Relaxed structures from a DFT study of interstitial S inside the layer in free-standing monolayer MoS2 (2H) under 2% biaxial tension

They can include metastable forms and reference structures, such as a clean host or a free molecule. Learned potentials proposed many of the starting structures, and made any amorphous part.

A slab (Mo36S73, charge +2), relaxed in r2SCAN+rVV10:
109
Lattice="19.4144 0 0 -9.7072 16.8134 0 0 0 19" pbc="T T F"
S -1.617 4.845 7.894
S -7.937 15.792 7.894
S 4.703 15.792 7.894
S 0.106 1.929 7.952
S 3.284 1.868 7.967
S 6.489 1.873 7.963
S 9.691 1.873 7.963
S 12.897 1.868 7.967
S 16.074 1.928 7.952
S 1.642 4.711 7.967
S 4.87 4.679 7.967
S 8.09 4.676 7.964
S 11.311 4.679 7.967
S 14.538 4.711 7.967
S -3.249 7.524 7.962
S 0.015 7.525 7.962
S 3.249 7.485 7.963
S 6.478 7.469 7.964
S 9.703 7.469 7.964
S 12.931 7.485 7.963
S -4.849 10.277 7.961
S -1.617 10.289 7.961
S 1.615 10.277 7.961
S 4.85 10.258 7.962
S 8.09 10.257 7.966
S 11.331 10.258 7.962
S -6.433 13.039 7.962
S 3.199 13.039 7.962
S 6.448 13.036 7.966
S 9.732 13.036 7.966
S -3.222 13.07 7.961
S -0.011 13.07 7.961
S 8.091 15.758 7.951
S -4.8 15.865 7.962
S -1.617 15.875 7.961
S 1.567 15.866 7.962
Mo 6.495 0.002 9.504
Mo 9.685 0.002 9.504
S 17.798 0.934 9.494
Mo 1.694 2.845 9.5
Mo 4.883 2.806 9.503
Mo 8.09 2.81 9.505
Mo 11.298 2.806 9.503
Mo 14.486 2.846 9.5
Mo -1.617 3.137 9.498
Mo 3.254 5.627 9.503
Mo 6.48 5.609 9.504
Mo 9.7 5.609 9.505
Mo 12.927 5.627 9.503
Mo -3.237 5.671 9.501
Mo 0.003 5.671 9.501
Mo -4.866 8.426 9.504
Mo -1.617 8.438 9.504
Mo 1.632 8.426 9.504
Mo 4.862 8.402 9.504
Mo 8.09 8.398 9.504
Mo 11.319 8.402 9.504
Mo -6.461 11.188 9.504
Mo -3.232 11.211 9.505
Mo -0.002 11.211 9.505
Mo 3.227 11.188 9.504
Mo 6.462 11.182 9.503
Mo 9.719 11.182 9.502
Mo 8.09 13.924 9.499
Mo -8.032 13.976 9.501
Mo -4.826 13.995 9.503
Mo -1.617 14.007 9.505
Mo 1.592 13.995 9.504
Mo 4.798 13.976 9.501
Mo -9.416 16.646 9.498
Mo 6.184 16.646 9.498
Mo -6.412 16.781 9.501
Mo 3.178 16.782 9.502
S 0.103 1.928 11.044
S 3.281 1.867 11.036
S 6.488 1.873 11.045
S 9.692 1.873 11.046
S 12.9 1.867 11.036
S 16.077 1.927 11.045
S 1.641 4.709 11.036
S 4.868 4.678 11.04
S 8.09 4.676 11.046
S 11.312 4.678 11.041
S 14.54 4.709 11.036
S -3.249 7.522 11.044
S 0.015 7.522 11.044
S 3.249 7.484 11.045
S 6.477 7.47 11.045
S 9.703 7.47 11.046
S 12.932 7.484 11.045
S -4.849 10.277 11.047
S -1.617 10.288 11.048
S 1.615 10.277 11.048
S 4.851 10.259 11.045
S 8.09 10.259 11.04
S 11.33 10.259 11.045
S -6.435 13.04 11.043
S 3.201 13.04 11.044
S 6.45 13.039 11.035
S 9.731 13.039 11.035
S -3.223 13.07 11.048
S -0.011 13.07 11.048
S 8.091 15.759 11.043
S -4.803 15.866 11.044
S -1.617 15.875 11.048
S 1.569 15.866 11.044
S -1.617 4.842 11.106
S -7.94 15.793 11.106
S 4.707 15.794 11.106

A slab (Mo36S73, charge +2), relaxed in r2SCAN+rVV10:
109
Lattice="19.4144 0 0 -9.7072 16.8134 0 0 0 19" pbc="T T F"
S -7.781 15.702 7.663
S -0.002 2.11 7.94
S -1.619 4.897 7.893
S -3.209 13.062 7.948
S 4.657 15.768 7.893
S 7.879 15.76 7.941
S 16.343 1.774 8.034
S 3.212 1.891 7.988
S 6.489 1.876 7.956
S 9.721 1.875 7.963
S 12.977 1.867 7.97
S 14.579 4.643 7.97
S 4.876 4.67 7.968
S 8.108 4.67 7.96
S 11.341 4.662 7.963
S 1.641 4.778 7.954
S -3.253 7.526 7.958
S 3.255 7.497 7.958
S 6.49 7.463 7.959
S 9.717 7.458 7.961
S 12.944 7.458 7.963
S 0.014 7.558 7.953
S 4.843 10.247 7.958
S -4.847 10.267 7.958
S -1.621 10.293 7.954
S 1.607 10.282 7.952
S 8.101 10.257 7.968
S 11.327 10.257 7.956
S -6.415 13.02 7.968
S 3.17 13.023 7.953
S 6.39 13.004 7.954
S -0.017 13.071 7.954
S 9.676 13.087 7.989
S -4.776 15.859 7.967
S -1.607 15.878 7.958
S 1.564 15.868 7.958
Mo 6.511 0.013 9.499
Mo 9.693 0.003 9.5
Mo 18.206 0.698 9.501
Mo 4.871 2.795 9.5
Mo 8.103 2.806 9.5
Mo 11.347 2.797 9.501
Mo 14.609 2.775 9.501
Mo 1.654 2.953 9.5
Mo -1.561 3.193 9.501
Mo 3.261 5.645 9.5
Mo 6.493 5.604 9.5
Mo 9.723 5.596 9.5
Mo 12.958 5.589 9.501
Mo -3.244 5.674 9.501
Mo 0.009 5.723 9.5
Mo -1.621 8.449 9.501
Mo 1.632 8.442 9.5
Mo 4.87 8.398 9.5
Mo 8.102 8.389 9.5
Mo 11.329 8.394 9.5
Mo 14.552 8.418 9.5
Mo -3.23 11.212 9.5
Mo -0.008 11.214 9.5
Mo 3.213 11.18 9.501
Mo 6.45 11.167 9.5
Mo 9.723 11.198 9.5
Mo 12.952 11.169 9.5
Mo 4.756 13.945 9.501
Mo 7.977 13.905 9.501
Mo -7.988 14.003 9.499
Mo -4.798 13.98 9.499
Mo -1.617 14.006 9.5
Mo 1.58 13.993 9.5
S -8.757 16.265 9.5
Mo 6.162 16.569 9.501
Mo -6.414 16.73 9.499
Mo 3.172 16.787 9.501
S 16.343 1.774 10.969
S 3.212 1.89 11.011
S 6.489 1.876 11.043
S 9.721 1.875 11.038
S 12.976 1.867 11.032
S 14.579 4.643 11.032
S 4.876 4.67 11.032
S 8.107 4.67 11.04
S 11.34 4.662 11.038
S 1.641 4.778 11.047
S -3.253 7.526 11.043
S 3.256 7.497 11.043
S 6.49 7.463 11.042
S 9.717 7.458 11.04
S 12.944 7.458 11.038
S 0.014 7.558 11.048
S 4.843 10.246 11.043
S -4.847 10.267 11.042
S -1.621 10.294 11.046
S 1.607 10.282 11.048
S 8.101 10.257 11.032
S 11.328 10.257 11.044
S -6.414 13.021 11.031
S 3.169 13.023 11.048
S 6.39 13.004 11.047
S -0.017 13.071 11.046
S 9.677 13.087 11.011
S -4.776 15.859 11.031
S -1.608 15.878 11.042
S 1.563 15.868 11.043
S -0.001 2.111 11.061
S -1.619 4.898 11.109
S -3.209 13.063 11.051
S 4.657 15.767 11.109
S 7.879 15.76 11.061
S -7.777 15.699 11.337

A slab (Mo36S73, charge +2, net moment 2 μB), relaxed in r2SCAN+rVV10:
109
Lattice="19.4144 0 0 -9.7072 16.8134 0 0 0 19" pbc="T T F"
S 0.273 2.026 7.839
S 15.909 2.026 7.839
S 8.091 15.567 7.839
S -1.616 4.908 7.9
S -7.883 15.762 7.9
S 4.651 15.763 7.9
S 3.335 1.873 8.024
S 12.847 1.873 8.024
S 1.671 4.755 8.024
S 14.511 4.755 8.024
S -3.252 7.548 8.05
S 0.02 7.548 8.05
S 3.182 13.026 8.05
S 6.427 12.992 8.024
S 9.755 12.992 8.024
S 1.546 15.859 8.05
S 6.503 1.872 8.073
S 9.679 1.872 8.073
S 4.882 4.687 8.075
S 8.091 4.679 8.089
S 11.3 4.687 8.075
S 3.254 7.498 8.073
S 6.479 7.47 8.089
S 9.703 7.471 8.089
S 12.928 7.498 8.073
S 4.843 10.249 8.073
S 8.091 10.245 8.076
S 11.34 10.249 8.073
S -4.845 10.28 8.074
S -1.616 10.297 8.072
S 1.613 10.28 8.073
S -6.414 13.026 8.05
S -3.216 13.068 8.072
S -0.016 13.068 8.072
S -4.779 15.859 8.05
S -1.616 15.873 8.073
S 17.799 0.935 8.901
Mo -1.616 3.112 9.396
Mo -9.438 16.66 9.396
Mo 6.206 16.66 9.396
Mo 1.719 2.861 9.519
Mo 14.464 2.861 9.518
Mo -3.235 5.668 9.547
Mo 0.002 5.668 9.547
Mo 8.091 13.898 9.519
Mo -8.034 13.981 9.548
Mo 4.801 13.98 9.547
Mo -6.415 16.784 9.548
Mo 3.183 16.784 9.547
Mo 6.495 0.001 9.609
Mo 9.687 0.001 9.609
Mo 4.89 2.805 9.598
Mo 8.091 2.809 9.621
Mo 11.292 2.805 9.598
Mo 3.256 5.635 9.598
Mo 6.48 5.61 9.624
Mo 9.702 5.61 9.623
Mo 12.926 5.635 9.598
Mo -4.862 8.427 9.609
Mo -1.616 8.437 9.598
Mo 1.63 8.427 9.609
Mo 4.86 8.405 9.621
Mo 8.091 8.4 9.624
Mo 11.322 8.405 9.621
Mo -6.459 11.192 9.609
Mo -3.231 11.212 9.616
Mo -0.001 11.212 9.616
Mo 3.227 11.192 9.609
Mo 6.457 11.179 9.598
Mo 9.725 11.179 9.598
Mo -4.827 13.998 9.599
Mo -1.616 14.009 9.616
Mo 1.595 13.998 9.598
S 0.039 1.891 10.919
S 16.144 1.891 10.919
S 8.091 15.838 10.919
S 3.251 1.861 11.091
S 12.931 1.861 11.09
S -1.616 4.744 11.098
S 1.619 4.688 11.091
S 4.855 4.672 11.143
S 11.327 4.672 11.142
S 14.563 4.688 11.09
S -3.237 7.49 11.125
S 0.005 7.491 11.125
S 8.091 10.276 11.143
S -6.457 13.067 11.125
S 3.225 13.067 11.125
S 6.459 13.071 11.091
S 9.723 13.071 11.091
S -8.025 15.844 11.098
S 4.793 15.844 11.097
S -4.836 15.875 11.125
S 1.604 15.875 11.125
S 6.48 1.868 11.151
S 9.703 1.868 11.151
S 8.091 4.674 11.161
S 3.24 7.48 11.151
S 6.475 7.473 11.161
S 9.707 7.473 11.161
S 12.943 7.48 11.151
S -4.848 10.278 11.154
S -1.616 10.28 11.151
S 1.616 10.278 11.154
S 4.851 10.271 11.151
S 11.331 10.271 11.151
S -3.23 13.076 11.151
S -0.002 13.076 11.151
S -1.616 15.877 11.154

A slab (Mo36S73), relaxed in r2SCAN+rVV10:
109
Lattice="19.4144 0 0 -9.7072 16.8134 0 0 0 19" pbc="T T F"
S 6.476 1.852 7.812
S 9.704 1.852 7.811
S 4.847 4.666 7.814
S 8.09 4.666 7.783
S 11.334 4.666 7.814
S 3.225 7.485 7.811
S 6.468 7.475 7.783
S 9.712 7.475 7.783
S 12.956 7.485 7.811
S -4.842 10.281 7.826
S -1.617 10.273 7.837
S 1.609 10.281 7.827
S 4.838 10.28 7.811
S 8.09 10.284 7.814
S 11.343 10.28 7.811
S -3.236 13.078 7.837
S 0.002 13.078 7.838
S -1.617 15.868 7.827
S 3.238 1.842 7.907
S 12.942 1.842 7.906
S 1.597 4.685 7.907
S 14.583 4.685 7.906
S -3.225 7.465 7.878
S -0.008 7.465 7.878
S -6.472 13.09 7.878
S 3.238 13.09 7.878
S 6.449 13.089 7.906
S 9.732 13.089 7.906
S -4.864 15.875 7.878
S 1.63 15.875 7.878
S -1.617 4.661 7.989
S -8.097 15.884 7.989
S 4.863 15.884 7.989
S -0.011 1.861 8.224
S 16.191 1.861 8.224
S 8.09 15.893 8.225
Mo 8.09 2.804 9.335
Mo 6.481 5.609 9.322
Mo 9.7 5.609 9.322
Mo 4.856 8.406 9.334
Mo 8.09 8.397 9.322
Mo 11.325 8.406 9.334
Mo 4.9 2.803 9.37
Mo 11.28 2.803 9.369
Mo 3.26 5.644 9.369
Mo 12.921 5.644 9.369
Mo -4.86 8.427 9.372
Mo -1.617 8.435 9.4
Mo 1.626 8.427 9.372
Mo -6.457 11.192 9.372
Mo -3.23 11.212 9.372
Mo -0.004 11.212 9.372
Mo 3.223 11.193 9.372
Mo 6.45 11.169 9.369
Mo 9.731 11.169 9.369
Mo -4.828 13.997 9.4
Mo -1.617 14.006 9.372
Mo 1.594 13.997 9.4
Mo -3.214 16.81 9.372
Mo -0.02 16.81 9.372
Mo 1.757 2.883 9.496
Mo 14.423 2.883 9.495
Mo -3.233 5.66 9.48
Mo -0.001 5.66 9.481
Mo 8.09 13.851 9.495
Mo -8.039 13.985 9.48
Mo 4.805 13.985 9.481
Mo -6.423 16.784 9.481
Mo 3.189 16.784 9.481
Mo -1.617 3.067 9.767
Mo -9.477 16.681 9.768
Mo 6.243 16.681 9.767
S 17.798 0.934 10.647
S 6.513 1.877 10.896
S 9.667 1.877 10.896
S 4.896 4.695 10.883
S 8.09 4.682 10.859
S 11.284 4.695 10.882
S 3.265 7.504 10.896
S 6.482 7.467 10.859
S 9.699 7.467 10.859
S 12.916 7.504 10.895
S 4.842 10.235 10.896
S 8.091 10.227 10.882
S 11.339 10.235 10.895
S -4.847 10.278 10.91
S -1.617 10.301 10.922
S 1.613 10.278 10.911
S -3.212 13.064 10.922
S -0.021 13.064 10.922
S -1.617 15.873 10.911
S 3.379 1.89 10.978
S 12.801 1.89 10.977
S 1.709 4.784 10.977
S 14.471 4.784 10.977
S -3.258 7.56 10.952
S 0.025 7.56 10.953
S 6.42 12.943 10.977
S 9.761 12.942 10.977
S -6.406 13.013 10.952
S 3.173 13.013 10.952
S -4.765 15.856 10.953
S 1.531 15.856 10.953
S 0.394 2.099 11.217
S 15.786 2.098 11.217
S -1.617 4.931 11.165
S 8.091 15.423 11.217
S -7.862 15.748 11.166
S 4.628 15.748 11.165

A slab (Mo36S73, net moment 2 μB), relaxed in r2SCAN+rVV10:
109
Lattice="19.4144 0 0 -9.7072 16.8134 0 0 0 19" pbc="T T F"
S -7.72 15.674 7.635
S 0.014 2.113 7.949
S 1.639 4.819 7.935
S -1.611 4.909 7.895
S 0.011 7.578 7.946
S -1.616 10.3 7.948
S 1.602 10.292 7.946
S 3.157 13.027 7.946
S 6.36 12.996 7.936
S -3.188 13.057 7.942
S -0.013 13.075 7.948
S 4.658 15.766 7.895
S 7.89 15.757 7.95
S 16.349 1.778 8.034
S 3.206 1.855 8.002
S 6.481 1.882 7.958
S 9.724 1.881 7.96
S 12.983 1.868 7.967
S 14.588 4.647 7.968
S 4.861 4.679 7.967
S 8.103 4.676 7.959
S 11.343 4.668 7.961
S -3.248 7.532 7.954
S 3.25 7.517 7.952
S 6.484 7.474 7.959
S 9.717 7.47 7.96
S 12.947 7.464 7.961
S -4.837 10.267 7.953
S 4.83 10.252 7.952
S 8.093 10.277 7.968
S 11.325 10.272 7.959
S -6.381 13.015 7.964
S 9.711 13.121 8.003
S -4.748 15.844 7.963
S -1.596 15.881 7.953
S 1.567 15.872 7.954
Mo 6.525 0.007 9.495
Mo 9.7 0.007 9.496
Mo 18.226 0.694 9.495
Mo 4.861 2.803 9.495
Mo 8.104 2.811 9.495
Mo 11.351 2.802 9.496
Mo 14.62 2.776 9.496
Mo 1.654 3.017 9.495
Mo -1.55 3.193 9.496
Mo 6.485 5.609 9.495
Mo 9.723 5.604 9.496
Mo 12.963 5.594 9.496
Mo -3.238 5.685 9.496
Mo 3.254 5.674 9.495
Mo 0.009 5.755 9.495
Mo -4.856 8.421 9.496
Mo 4.859 8.412 9.495
Mo 8.099 8.405 9.495
Mo 11.332 8.402 9.496
Mo -1.618 8.462 9.496
Mo 1.627 8.458 9.495
Mo -6.444 11.171 9.496
Mo -3.219 11.211 9.496
Mo -0.008 11.222 9.496
Mo 3.203 11.188 9.495
Mo 6.427 11.17 9.496
Mo 9.717 11.214 9.496
Mo 4.735 13.941 9.496
Mo 7.928 13.885 9.497
Mo -7.935 14.012 9.497
Mo -4.765 13.968 9.496
Mo -1.604 14.008 9.496
Mo 1.577 13.995 9.496
S -8.743 16.264 9.494
Mo 6.174 16.571 9.496
Mo -6.388 16.691 9.497
Mo 3.172 16.787 9.496
S 16.349 1.778 10.958
S 3.206 1.856 10.989
S 6.481 1.882 11.032
S 9.723 1.881 11.031
S 12.983 1.868 11.024
S 0.014 2.113 11.041
S 14.588 4.647 11.025
S 4.861 4.679 11.023
S 8.103 4.676 11.031
S 11.343 4.668 11.031
S -3.247 7.532 11.038
S 3.25 7.517 11.039
S 6.484 7.473 11.031
S 9.716 7.47 11.032
S 12.947 7.464 11.032
S 0.012 7.578 11.045
S -4.837 10.267 11.039
S -1.616 10.3 11.044
S 1.602 10.292 11.044
S 4.829 10.252 11.039
S 8.092 10.276 11.024
S 11.325 10.272 11.033
S -6.381 13.014 11.029
S 3.157 13.026 11.045
S -3.187 13.057 11.05
S -0.013 13.075 11.043
S 9.711 13.121 10.99
S -4.747 15.844 11.029
S 7.891 15.757 11.042
S -1.596 15.881 11.038
S 1.567 15.872 11.038
S 1.64 4.82 11.055
S -1.61 4.908 11.097
S 6.36 12.996 11.056
S 4.658 15.766 11.097
S -7.71 15.669 11.365

A slab (Mo36S73, charge +1, net moment 1 μB), relaxed in r2SCAN+rVV10:
109
Lattice="19.4144 0 0 -9.7072 16.8134 0 0 0 19" pbc="T T F"
S 8.09 4.672 7.84
S 6.474 7.471 7.84
S 9.706 7.471 7.839
S 12.941 7.48 7.85
S -4.848 10.277 7.847
S -1.617 10.28 7.849
S 1.614 10.277 7.848
S 11.331 10.268 7.85
S -3.23 13.074 7.849
S -0.003 13.074 7.849
S -1.617 15.874 7.847
S 3.254 1.86 7.912
S 6.48 1.866 7.85
S 9.7 1.866 7.85
S 12.927 1.859 7.912
S -1.617 4.746 7.904
S 1.62 4.689 7.912
S 4.857 4.671 7.859
S 11.324 4.671 7.859
S 14.56 4.689 7.912
S -3.238 7.492 7.876
S 0.005 7.492 7.877
S 3.239 7.48 7.85
S 4.849 10.268 7.85
S 8.09 10.272 7.859
S -6.455 13.064 7.876
S 3.222 13.064 7.877
S 6.457 13.066 7.912
S 9.724 13.066 7.912
S -8.023 15.841 7.904
S 4.789 15.841 7.905
S -4.834 15.872 7.877
S 1.601 15.872 7.877
S 0.041 1.891 8.08
S 16.14 1.89 8.08
S 8.09 15.834 8.08
Mo 6.495 -0.002 9.395
Mo 4.891 2.804 9.406
Mo 8.09 2.807 9.383
Mo 11.289 2.804 9.406
Mo 3.257 5.635 9.406
Mo 6.48 5.609 9.381
Mo 9.7 5.609 9.38
Mo 12.924 5.635 9.405
Mo -4.863 8.427 9.394
Mo -1.617 8.438 9.405
Mo 1.629 8.427 9.395
Mo 4.859 8.404 9.383
Mo 8.09 8.397 9.38
Mo 11.322 8.404 9.383
Mo -6.458 11.189 9.394
Mo -3.23 11.211 9.388
Mo -0.003 11.211 9.388
Mo 3.224 11.189 9.395
Mo 6.456 11.176 9.406
Mo 9.725 11.175 9.405
Mo -4.825 13.995 9.406
Mo -1.617 14.006 9.388
Mo 1.592 13.995 9.406
Mo -0.022 16.812 9.395
Mo 1.72 2.86 9.484
Mo 14.46 2.86 9.484
Mo -3.235 5.669 9.456
Mo 0.002 5.669 9.456
Mo 8.09 13.893 9.484
Mo -8.032 13.978 9.456
Mo 4.799 13.978 9.457
Mo -6.414 16.781 9.456
Mo 3.18 16.781 9.457
Mo -1.617 3.112 9.605
Mo -9.437 16.658 9.606
Mo 6.205 16.659 9.606
S 17.798 0.934 10.098
S 6.503 1.87 10.933
S 9.677 1.87 10.933
S 4.884 4.687 10.931
S 8.091 4.677 10.918
S 11.297 4.687 10.93
S 3.254 7.498 10.933
S 6.479 7.469 10.918
S 9.702 7.469 10.918
S 12.927 7.498 10.933
S 4.841 10.247 10.933
S 8.09 10.241 10.93
S 11.34 10.246 10.933
S -4.844 10.279 10.933
S -1.617 10.297 10.935
S 1.611 10.279 10.933
S -3.215 13.065 10.935
S -0.018 13.065 10.936
S -1.617 15.87 10.933
S 3.338 1.871 10.98
S 12.843 1.872 10.98
S 1.672 4.755 10.98
S 14.508 4.755 10.98
S -3.253 7.549 10.956
S 0.019 7.549 10.956
S -6.413 13.022 10.956
S 3.179 13.022 10.956
S 6.425 12.987 10.98
S 9.755 12.987 10.98
S -4.777 15.856 10.956
S 1.543 15.856 10.956
S -1.617 4.907 11.103
S -7.882 15.76 11.103
S 4.649 15.76 11.103
S 0.273 2.025 11.16
S 15.907 2.026 11.161
S 8.091 15.563 11.16

A slab (Mo36S73, charge +1, net moment 1 μB), relaxed in r2SCAN+rVV10:
109
Lattice="19.4144 0 0 -9.7072 16.8134 0 0 0 19" pbc="T T F"
S -7.746 15.681 7.638
S -0.003 2.116 7.939
S 1.638 4.784 7.95
S -1.618 4.905 7.892
S 0.014 7.564 7.947
S -1.618 10.293 7.949
S 1.606 10.282 7.948
S 3.164 13.019 7.947
S -3.199 13.056 7.944
S -0.015 13.068 7.949
S 4.651 15.762 7.892
S 7.873 15.758 7.94
S 16.342 1.774 8.03
S 3.206 1.866 7.99
S 6.482 1.873 7.957
S 9.719 1.874 7.96
S 12.977 1.864 7.966
S 14.582 4.643 7.966
S 4.867 4.667 7.967
S 8.103 4.668 7.958
S 11.339 4.662 7.96
S -3.251 7.528 7.953
S 3.253 7.499 7.954
S 6.487 7.463 7.958
S 9.716 7.461 7.958
S 12.944 7.459 7.959
S 4.84 10.247 7.954
S -4.842 10.264 7.952
S 8.099 10.265 7.967
S 11.326 10.263 7.957
S -6.399 13.015 7.966
S 6.384 13.003 7.95
S 9.694 13.103 7.99
S -4.763 15.847 7.965
S -1.603 15.874 7.952
S 1.562 15.865 7.953
Mo 6.517 0.003 9.496
Mo 9.693 0 9.496
Mo 18.208 0.697 9.495
Mo 4.862 2.79 9.497
Mo 8.101 2.805 9.496
Mo 11.346 2.796 9.495
Mo 14.613 2.772 9.495
Mo 1.644 2.958 9.497
Mo -1.56 3.191 9.495
Mo 3.257 5.649 9.497
Mo 6.488 5.601 9.497
Mo 9.721 5.596 9.496
Mo 12.959 5.589 9.495
Mo -3.244 5.68 9.495
Mo 0.007 5.735 9.496
Mo -4.861 8.419 9.496
Mo 1.63 8.445 9.496
Mo 4.865 8.4 9.497
Mo 8.101 8.394 9.497
Mo 11.329 8.395 9.496
Mo -1.619 8.452 9.496
Mo -3.225 11.207 9.496
Mo -0.007 11.213 9.496
Mo 3.209 11.179 9.496
Mo 6.443 11.168 9.497
Mo 9.722 11.207 9.497
Mo 12.963 11.167 9.496
Mo 4.744 13.94 9.496
Mo 7.968 13.911 9.497
Mo -7.964 14.009 9.497
Mo -4.782 13.97 9.497
Mo -1.611 14.003 9.496
Mo 1.578 13.989 9.496
S -8.751 16.261 9.495
Mo 6.164 16.569 9.496
Mo -6.406 16.705 9.498
Mo 3.166 16.783 9.496
S 16.341 1.774 10.96
S 3.206 1.866 11.004
S 6.483 1.873 11.036
S 9.72 1.874 11.032
S 12.977 1.864 11.025
S 14.582 4.643 11.025
S 4.867 4.667 11.027
S 8.104 4.668 11.035
S 11.34 4.662 11.032
S 1.637 4.784 11.044
S -3.252 7.528 11.038
S 3.253 7.499 11.039
S 6.487 7.463 11.035
S 9.716 7.461 11.034
S 12.944 7.459 11.032
S 0.014 7.564 11.045
S 4.84 10.247 11.039
S -4.842 10.264 11.04
S -1.618 10.293 11.043
S 1.605 10.282 11.045
S 8.099 10.265 11.027
S 11.326 10.262 11.036
S -6.399 13.014 11.028
S 3.164 13.02 11.045
S 6.384 13.004 11.043
S -3.199 13.055 11.049
S -0.015 13.068 11.043
S 9.694 13.103 11.004
S -4.763 15.847 11.028
S -1.603 15.874 11.04
S 1.562 15.865 11.039
S -0.004 2.116 11.052
S -1.618 4.904 11.099
S 4.651 15.763 11.099
S 7.873 15.759 11.052
S -7.736 15.675 11.362

A slab (Mo36S73, charge +2), relaxed in HSE06:
109
Lattice="19.28 0 0 -9.64 16.697 0 0 0 19" pbc="T T F"
S -1.605 4.819 7.903
S -7.876 15.681 7.902
S 4.665 15.681 7.903
S 0.098 1.912 7.969
S 3.26 1.855 7.974
S 6.445 1.86 7.968
S 9.625 1.86 7.968
S 12.809 1.855 7.975
S 15.971 1.912 7.969
S 4.835 4.647 7.972
S 8.035 4.645 7.969
S 11.234 4.647 7.973
S 1.629 4.679 7.974
S 14.44 4.679 7.975
S 3.226 7.435 7.968
S 6.433 7.419 7.969
S 9.636 7.419 7.969
S 12.843 7.435 7.968
S -3.226 7.476 7.968
S 0.015 7.476 7.968
S -4.814 10.208 7.966
S -1.605 10.22 7.966
S 1.603 10.208 7.966
S 4.816 10.189 7.968
S 8.034 10.189 7.972
S 11.253 10.189 7.967
S -6.386 12.949 7.967
S 3.175 12.949 7.968
S 6.404 12.95 7.974
S 9.665 12.95 7.974
S -3.199 12.98 7.965
S -0.012 12.98 7.965
S 8.035 15.66 7.969
S -4.765 15.756 7.967
S -1.605 15.765 7.966
S 1.555 15.756 7.968
Mo 6.452 0.002 9.501
Mo 9.618 0.002 9.501
S 17.675 0.929 9.499
Mo 1.681 2.826 9.5
Mo 4.849 2.786 9.501
Mo 8.035 2.792 9.501
Mo 11.22 2.786 9.501
Mo 14.388 2.826 9.5
Mo -1.606 3.116 9.5
Mo -3.213 5.637 9.501
Mo 0.003 5.637 9.501
Mo 3.23 5.59 9.501
Mo 6.435 5.571 9.501
Mo 9.634 5.571 9.501
Mo 12.839 5.59 9.501
Mo 4.828 8.346 9.501
Mo 8.035 8.342 9.501
Mo 11.241 8.346 9.501
Mo -4.831 8.37 9.501
Mo -1.605 8.383 9.502
Mo 1.62 8.37 9.501
Mo -6.414 11.112 9.501
Mo -3.208 11.135 9.502
Mo -0.003 11.135 9.502
Mo 3.204 11.112 9.501
Mo 6.416 11.108 9.5
Mo 9.653 11.108 9.5
Mo 8.035 13.832 9.499
Mo -7.972 13.879 9.5
Mo -4.79 13.899 9.501
Mo -1.605 13.911 9.502
Mo 1.579 13.899 9.501
Mo 4.761 13.879 9.5
Mo -9.351 16.533 9.499
Mo 6.141 16.533 9.5
Mo -6.364 16.664 9.5
Mo 3.153 16.665 9.501
S 0.098 1.912 11.03
S 3.259 1.855 11.026
S 6.444 1.861 11.034
S 9.625 1.861 11.034
S 12.81 1.855 11.026
S 15.971 1.912 11.03
S 4.835 4.647 11.029
S 8.034 4.645 11.034
S 11.234 4.647 11.03
S 1.629 4.678 11.026
S 14.44 4.678 11.027
S 3.226 7.434 11.034
S 6.433 7.419 11.034
S 9.636 7.42 11.034
S 12.843 7.434 11.034
S -3.226 7.475 11.035
S 0.015 7.475 11.035
S -4.815 10.208 11.037
S -1.605 10.22 11.038
S 1.604 10.208 11.037
S 4.817 10.189 11.034
S 8.035 10.19 11.029
S 11.252 10.189 11.034
S -6.386 12.95 11.034
S 3.176 12.95 11.034
S -3.199 12.98 11.038
S -0.012 12.98 11.038
S 6.405 12.95 11.026
S 9.664 12.95 11.026
S 8.035 15.659 11.03
S -4.766 15.756 11.034
S -1.606 15.766 11.037
S 1.555 15.756 11.034
S -1.605 4.818 11.098
S -7.877 15.681 11.097
S 4.666 15.681 11.097
